Relaxed structures from a DFT study of B at the (21-31) twin boundary in hcp Ru

They can include metastable forms and reference structures, such as a clean host or a free molecule. Learned potentials proposed many of the starting structures, and made any amorphous part.

A slab (BRu168, net moment 2.4 μB), relaxed in r2SCAN with the first 24 atoms held:
169
Lattice="8.6692 6.1701 0 -6.474 6.1701 0 0 0 36.56" pbc="T T F"
Ru -3.426 5.297 16.71
Ru 1.621 5.297 16.71
Ru 6.669 5.297 16.71
Ru -2.357 2.965 16.772
Ru 2.691 2.965 16.772
Ru 1.265 9.135 16.772
Ru 0.242 3.263 17.549
Ru -1.184 9.433 17.549
Ru 3.864 9.433 17.549
Ru -5.107 6.9 17.895
Ru -0.059 6.9 17.895
Ru 4.989 6.9 17.895
Ru -2.416 6.271 18.692
Ru 2.632 6.271 18.692
Ru 7.679 6.271 18.692
Ru -1.924 2.556 19.03
Ru 3.123 2.556 19.03
Ru 1.697 8.726 19.03
Ru -0.541 4.71 19.712
Ru 4.506 4.71 19.712
Ru 3.08 10.88 19.712
Ru 0.541 2.297 19.809
Ru -0.885 8.467 19.809
Ru 4.162 8.467 19.809
B -0.677 7.868 6.083
Ru -0.452 5.899 6.489
Ru -5.597 5.996 6.492
Ru 4.506 6.033 6.49
Ru 0.582 3.53 6.605
Ru 4.19 9.74 6.618
Ru -0.938 9.806 6.573
Ru 3.097 3.972 7.249
Ru -1.94 3.91 7.256
Ru 1.701 10.12 7.263
Ru -0.896 1.52 7.424
Ru -2.381 7.713 7.398
Ru 2.737 7.701 7.424
Ru 1.622 1.747 8.129
Ru 0.225 7.925 8.095
Ru 5.273 7.934 8.118
Ru -3.781 5.563 8.197
Ru 1.273 5.552 8.239
Ru 6.317 5.585 8.216
Ru -1.264 5.819 8.917
Ru 3.792 5.828 8.944
Ru 2.362 11.979 8.942
Ru -0.163 3.409 9.081
Ru -1.594 9.586 9.059
Ru 3.458 9.579 9.087
Ru -2.698 3.732 9.816
Ru 2.347 3.722 9.819
Ru 0.912 9.896 9.802
Ru -3.03 7.476 9.973
Ru 2.016 7.482 9.98
Ru 7.06 7.489 9.985
Ru 0.913 1.619 10.709
Ru -0.518 7.79 10.687
Ru 4.53 7.788 10.706
Ru -4.489 5.389 10.831
Ru 0.553 5.382 10.826
Ru 5.603 5.381 10.826
Ru -1.964 5.67 11.559
Ru 3.081 5.671 11.559
Ru 1.655 11.841 11.561
Ru -0.89 3.261 11.708
Ru 4.162 3.26 11.702
Ru 2.73 9.433 11.705
Ru -3.42 3.569 12.402
Ru 1.631 3.568 12.403
Ru 0.203 9.737 12.4
Ru -3.763 7.316 12.575
Ru 1.28 7.316 12.568
Ru 6.33 7.316 12.574
Ru 0.184 1.428 13.316
Ru -1.242 7.599 13.314
Ru 3.804 7.6 13.315
Ru -5.232 5.206 13.444
Ru -0.184 5.207 13.447
Ru 4.864 5.206 13.444
Ru -2.699 5.504 14.166
Ru 2.348 5.506 14.168
Ru 7.396 5.504 14.168
Ru -1.617 3.084 14.281
Ru 3.432 3.085 14.28
Ru 2.004 9.255 14.282
Ru 0.882 3.383 14.973
Ru -0.544 9.553 14.971
Ru 4.503 9.553 14.972
Ru -4.455 7.173 15.22
Ru 0.592 7.173 15.222
Ru 5.639 7.173 15.223
Ru -0.496 1.284 15.957
Ru -0.885 5.069 16.049
Ru 4.163 5.069 16.049
Ru -1.922 7.456 15.954
Ru 3.125 7.455 15.957
Ru 2.737 11.239 16.049
Ru -3.024 4.407 20.518
Ru 2.023 4.407 20.518
Ru 0.597 10.577 20.518
Ru -4.125 6.786 20.627
Ru 0.923 6.786 20.627
Ru 5.971 6.786 20.627
Ru -0.169 0.356 21.377
Ru -1.596 6.526 21.377
Ru 3.452 6.526 21.378
Ru -1.253 2.749 21.593
Ru 3.795 2.749 21.593
Ru 2.368 8.919 21.593
Ru 1.266 2.454 22.278
Ru -0.16 8.624 22.278
Ru 4.888 8.624 22.278
Ru -4.869 4.862 22.37
Ru 0.179 4.862 22.37
Ru 5.226 4.862 22.37
Ru -2.346 4.566 23.111
Ru 2.702 4.566 23.111
Ru 1.276 10.736 23.112
Ru -3.411 6.968 23.261
Ru 1.636 6.968 23.261
Ru 6.684 6.968 23.261
Ru 0.538 0.504 23.981
Ru -0.888 6.674 23.981
Ru 4.16 6.674 23.982
Ru -0.538 2.925 24.153
Ru -1.965 9.096 24.152
Ru 3.083 9.095 24.153
Ru 1.99 2.623 24.86
Ru 0.564 8.793 24.86
Ru 5.611 8.793 24.86
Ru -4.138 5.031 24.991
Ru 0.91 5.03 24.991
Ru 5.958 5.031 24.991
Ru -1.613 4.742 25.731
Ru 3.435 4.742 25.731
Ru 2.008 10.912 25.73
Ru -2.683 7.145 25.862
Ru 2.366 7.146 25.863
Ru 7.413 7.145 25.861
Ru -5.206 6.844 26.583
Ru -0.158 6.845 26.581
Ru 4.89 6.846 26.582
Ru 0.179 3.086 26.746
Ru -1.249 9.256 26.747
Ru 3.8 9.256 26.747
Ru -2.333 2.77 27.478
Ru 2.714 2.773 27.479
Ru 1.287 8.943 27.479
Ru -3.43 5.178 27.616
Ru 1.618 5.178 27.616
Ru 6.665 5.179 27.615
Ru -0.522 1.111 28.449
Ru -0.902 4.924 28.358
Ru 4.144 4.926 28.36
Ru -1.949 7.282 28.445
Ru 3.101 7.285 28.448
Ru 2.72 11.092 28.361
Ru -4.49 7.056 29.139
Ru 0.555 7.056 29.137
Ru 5.611 7.058 29.142
Ru 0.952 3.302 29.303
Ru -0.475 9.472 29.302
Ru 4.574 9.469 29.301
Ru -1.59 2.938 29.938
Ru 3.455 2.931 29.943
Ru 2.02 9.098 29.943
Ru -2.724 5.345 30.065
Ru 2.32 5.348 30.066
Ru 7.369 5.344 30.064

A slab (BRu168, net moment 0.6 μB), relaxed in r2SCAN with the first 24 atoms held:
169
Lattice="8.6692 6.1701 0 -6.474 6.1701 0 0 0 36.56" pbc="T T F"
Ru -3.426 5.297 16.71
Ru 1.621 5.297 16.71
Ru 6.669 5.297 16.71
Ru -2.357 2.965 16.772
Ru 2.691 2.965 16.772
Ru 1.265 9.135 16.772
Ru 0.242 3.263 17.549
Ru -1.184 9.433 17.549
Ru 3.864 9.433 17.549
Ru -5.107 6.9 17.895
Ru -0.059 6.9 17.895
Ru 4.989 6.9 17.895
Ru -2.416 6.271 18.692
Ru 2.632 6.271 18.692
Ru 7.679 6.271 18.692
Ru -1.924 2.556 19.03
Ru 3.123 2.556 19.03
Ru 1.697 8.726 19.03
Ru -0.541 4.71 19.712
Ru 4.506 4.71 19.712
Ru 3.08 10.88 19.712
Ru 0.541 2.297 19.809
Ru -0.885 8.467 19.809
Ru 4.162 8.467 19.809
Ru 4.577 6.032 6.421
Ru -5.61 6.001 6.491
Ru -0.545 5.982 6.481
Ru 0.528 3.548 6.589
B 2.553 5.754 6.576
Ru -0.847 9.752 6.615
Ru 4.194 9.751 6.616
Ru 1.692 10.128 7.248
Ru -1.939 3.941 7.258
Ru 3.085 3.854 7.253
Ru -0.904 1.53 7.426
Ru -2.291 7.663 7.403
Ru 2.693 7.728 7.36
Ru 1.654 1.767 8.095
Ru 0.202 7.935 8.122
Ru 5.264 7.913 8.105
Ru -3.793 5.568 8.2
Ru 1.241 5.563 8.23
Ru 6.336 5.558 8.236
Ru 3.807 5.817 8.917
Ru -1.273 5.818 8.951
Ru 2.357 11.99 8.951
Ru -0.161 3.423 9.073
Ru -1.577 9.576 9.094
Ru 3.469 9.596 9.097
Ru -2.694 3.728 9.813
Ru 2.356 3.725 9.815
Ru 0.924 9.893 9.818
Ru -3.036 7.487 9.976
Ru 2.014 7.486 9.968
Ru 7.056 7.484 9.981
Ru 0.911 1.619 10.695
Ru -0.515 7.786 10.706
Ru 4.527 7.787 10.694
Ru -4.49 5.383 10.825
Ru 0.555 5.38 10.841
Ru 5.599 5.387 10.825
Ru 3.081 5.671 11.547
Ru -1.969 5.67 11.561
Ru 1.653 11.843 11.56
Ru -0.888 3.263 11.707
Ru 4.158 3.26 11.706
Ru 2.735 9.429 11.706
Ru -3.418 3.567 12.402
Ru 1.629 3.565 12.407
Ru 0.204 9.739 12.403
Ru -3.765 7.317 12.569
Ru 1.288 7.317 12.57
Ru 6.327 7.316 12.57
Ru 0.183 1.429 13.314
Ru -1.242 7.602 13.314
Ru 3.806 7.6 13.315
Ru -5.232 5.207 13.444
Ru -0.183 5.207 13.445
Ru 4.861 5.207 13.443
Ru -2.699 5.504 14.167
Ru 2.348 5.504 14.168
Ru 7.394 5.505 14.168
Ru -1.617 3.084 14.282
Ru 3.431 3.085 14.281
Ru 2.005 9.255 14.282
Ru 0.883 3.382 14.971
Ru -0.545 9.553 14.971
Ru 4.504 9.553 14.971
Ru -4.456 7.172 15.222
Ru 0.591 7.173 15.223
Ru 5.64 7.174 15.224
Ru -0.496 1.286 15.955
Ru 4.164 5.069 16.048
Ru -1.923 7.455 15.955
Ru 3.125 7.454 15.954
Ru 2.738 11.24 16.049
Ru -0.885 5.07 16.05
Ru -3.024 4.407 20.518
Ru 2.024 4.407 20.519
Ru 0.597 10.577 20.518
Ru -4.125 6.786 20.627
Ru 0.923 6.786 20.627
Ru 5.971 6.786 20.627
Ru -0.169 0.356 21.378
Ru -1.595 6.526 21.377
Ru 3.452 6.526 21.378
Ru -1.253 2.749 21.593
Ru 3.795 2.749 21.593
Ru 2.368 8.919 21.593
Ru 1.266 2.454 22.278
Ru -0.16 8.624 22.278
Ru 4.888 8.624 22.278
Ru -4.869 4.862 22.37
Ru 0.179 4.862 22.37
Ru 5.226 4.863 22.37
Ru -2.346 4.566 23.111
Ru 2.702 4.566 23.111
Ru 1.276 10.736 23.112
Ru -3.411 6.968 23.261
Ru 1.637 6.968 23.261
Ru 6.684 6.968 23.261
Ru 0.539 0.504 23.981
Ru -0.888 6.674 23.981
Ru 4.16 6.674 23.982
Ru -0.538 2.925 24.153
Ru -1.964 9.096 24.152
Ru 3.083 9.095 24.153
Ru 1.99 2.623 24.86
Ru 0.564 8.793 24.861
Ru 5.611 8.793 24.86
Ru -4.138 5.031 24.991
Ru 0.91 5.03 24.991
Ru 5.958 5.031 24.991
Ru -1.613 4.742 25.731
Ru 3.435 4.742 25.731
Ru 2.008 10.912 25.73
Ru -2.683 7.145 25.862
Ru 2.366 7.146 25.863
Ru 7.413 7.145 25.861
Ru -5.206 6.844 26.583
Ru -0.158 6.845 26.582
Ru 4.89 6.846 26.582
Ru 0.179 3.086 26.747
Ru -1.249 9.256 26.747
Ru 3.8 9.256 26.747
Ru -2.333 2.771 27.479
Ru 2.714 2.773 27.479
Ru 1.287 8.943 27.479
Ru -3.43 5.178 27.616
Ru 1.618 5.178 27.616
Ru 6.666 5.179 27.615
Ru -0.522 1.111 28.449
Ru -0.902 4.924 28.358
Ru 4.144 4.926 28.36
Ru -1.949 7.282 28.445
Ru 3.101 7.285 28.448
Ru 2.72 11.092 28.361
Ru -4.49 7.056 29.139
Ru 0.555 7.056 29.137
Ru 5.611 7.057 29.143
Ru 0.953 3.302 29.304
Ru -0.475 9.472 29.302
Ru 4.575 9.469 29.301
Ru -1.59 2.938 29.938
Ru 3.455 2.931 29.943
Ru 2.02 9.097 29.943
Ru -2.723 5.345 30.065
Ru 2.32 5.348 30.065
Ru 7.369 5.344 30.064
